Relaxed structures: I4/mmm Pt2Si(100) on Fm-3m CaS(100)

2 cells of Pt2Si(100) on 3 of CaS(100), with [010] along [011]; the film is strained by +2.1% and +1.2% in the plane and −2.1% along its normal. The learned potential PET-MAD placed the film on the substrate, for up to three pairs of terminations. DFT then relaxed up to 6 Å on each side of the interface, with the rest of the substrate held and the rest of the film rigid, and the same atoms of each slab alone.

The interface (21 Ca, 24 Pt, 21 S and 12 Si atoms), relaxed in r2SCAN+rVV10:
78
Lattice="4.0193 0 0 0 12.0579 0 0 0 43.2" pbc="T T F"
S 2.013 2.008 7
S 2.013 6.027 7
S 2.013 10.046 7
Ca 0.003 4.017 7.081
Ca 0.003 8.036 7.081
Ca 0.003 12.055 7.081
Ca 2.012 2.009 9.84
Ca 2.012 6.028 9.84
Ca 2.012 10.047 9.84
S 0.001 -0.001 9.875
S 0.001 4.019 9.875
S 0.001 8.038 9.875
Ca 0 0 12.697
S 2.01 2.01 12.697
Ca 0 4.019 12.697
S 2.01 6.029 12.697
Ca 0 8.039 12.697
S 2.01 10.048 12.697
S 0 0 15.54
Ca 2.01 2.01 15.54
S 0 4.019 15.54
Ca 2.01 6.029 15.54
S 0 8.039 15.54
Ca 2.01 10.048 15.54
Ca 0 0 18.382
S 2.01 2.01 18.382
Ca 0 4.019 18.382
S 2.01 6.029 18.382
Ca 0 8.039 18.382
S 2.01 10.048 18.382
Ca 2 2.046 21.225
S 4.009 4.026 21.226
Ca 2 5.995 21.185
S 4.01 8.044 21.176
Ca 2 10.049 21.218
S 4.009 12.051 21.253
Ca 4 8.008 23.926
S 1.989 2.104 24.009
S 1.992 6.013 23.96
S 1.992 9.983 24.131
Ca 4 12.028 24.088
Ca 3.997 4.066 24.222
Pt 1.932 6.055 26.442
Pt 1.948 2.733 26.496
Pt 1.938 9.024 26.494
Si 3.96 1.3 26.832
Si 3.947 7.498 26.773
Pt 1.952 11.98 26.75
Si 1.952 4.411 28.274
Pt 3.962 2.966 28.499
Pt 3.96 5.865 28.476
Si 1.954 10.369 28.541
Pt 3.964 8.96 28.581
Pt 3.963 11.816 28.65
Si 3.962 1.4 30.447
Pt 1.953 2.908 30.403
Pt 1.954 5.844 30.396
Si 3.963 7.35 30.45
Pt 1.956 8.843 30.47
Pt 1.953 11.933 30.483
Pt 3.965 2.872 32.374
Si 1.956 4.37 32.38
Pt 3.964 5.868 32.374
Pt 3.965 8.901 32.374
Si 1.956 10.399 32.38
Pt 3.964 11.897 32.374
Pt 1.954 2.819 34.267
Pt 1.953 5.92 34.266
Pt 1.954 8.848 34.267
Pt 1.953 11.949 34.266
Si 3.964 1.357 34.39
Si 3.964 7.386 34.39
Pt 3.962 2.985 36.146
Pt 3.961 5.753 36.142
Pt 3.962 9.014 36.146
Pt 3.961 11.782 36.142
Si 1.953 4.37 36.221
Si 1.953 10.399 36.221

The strained slab of I4/mmm Pt2Si(100) alone (24 Pt and 12 Si atoms), relaxed in r2SCAN+rVV10:
36
Lattice="4.0193 0 0 0 12.0579 0 0 0 23.04" pbc="T T F"
Si 3.949 1.509 6.651
Si 3.949 7.249 6.651
Pt 1.939 0.224 6.819
Pt 1.939 2.941 6.759
Pt 1.939 5.817 6.759
Pt 1.939 8.535 6.819
Si 1.939 10.408 8.422
Pt 3.949 8.94 8.623
Pt 3.949 11.876 8.622
Pt 3.949 2.912 8.677
Si 1.939 4.379 8.671
Pt 3.949 5.846 8.677
Si 3.949 1.324 10.545
Si 3.949 7.433 10.545
Pt 1.939 8.934 10.524
Pt 1.939 11.882 10.524
Pt 1.939 2.836 10.574
Pt 1.939 5.922 10.574
Pt 3.949 2.881 12.481
Si 1.94 4.379 12.487
Pt 3.949 5.877 12.481
Pt 3.949 8.909 12.481
Si 1.94 10.408 12.487
Pt 3.949 11.905 12.481
Pt 1.938 2.828 14.374
Pt 1.938 5.929 14.373
Pt 1.938 8.857 14.374
Pt 1.938 11.958 14.373
Si 3.949 1.366 14.496
Si 3.949 7.395 14.496
Pt 3.946 5.762 16.249
Pt 3.946 11.791 16.249
Pt 3.946 2.994 16.253
Si 1.937 4.379 16.328
Pt 3.946 9.023 16.253
Si 1.937 10.408 16.328
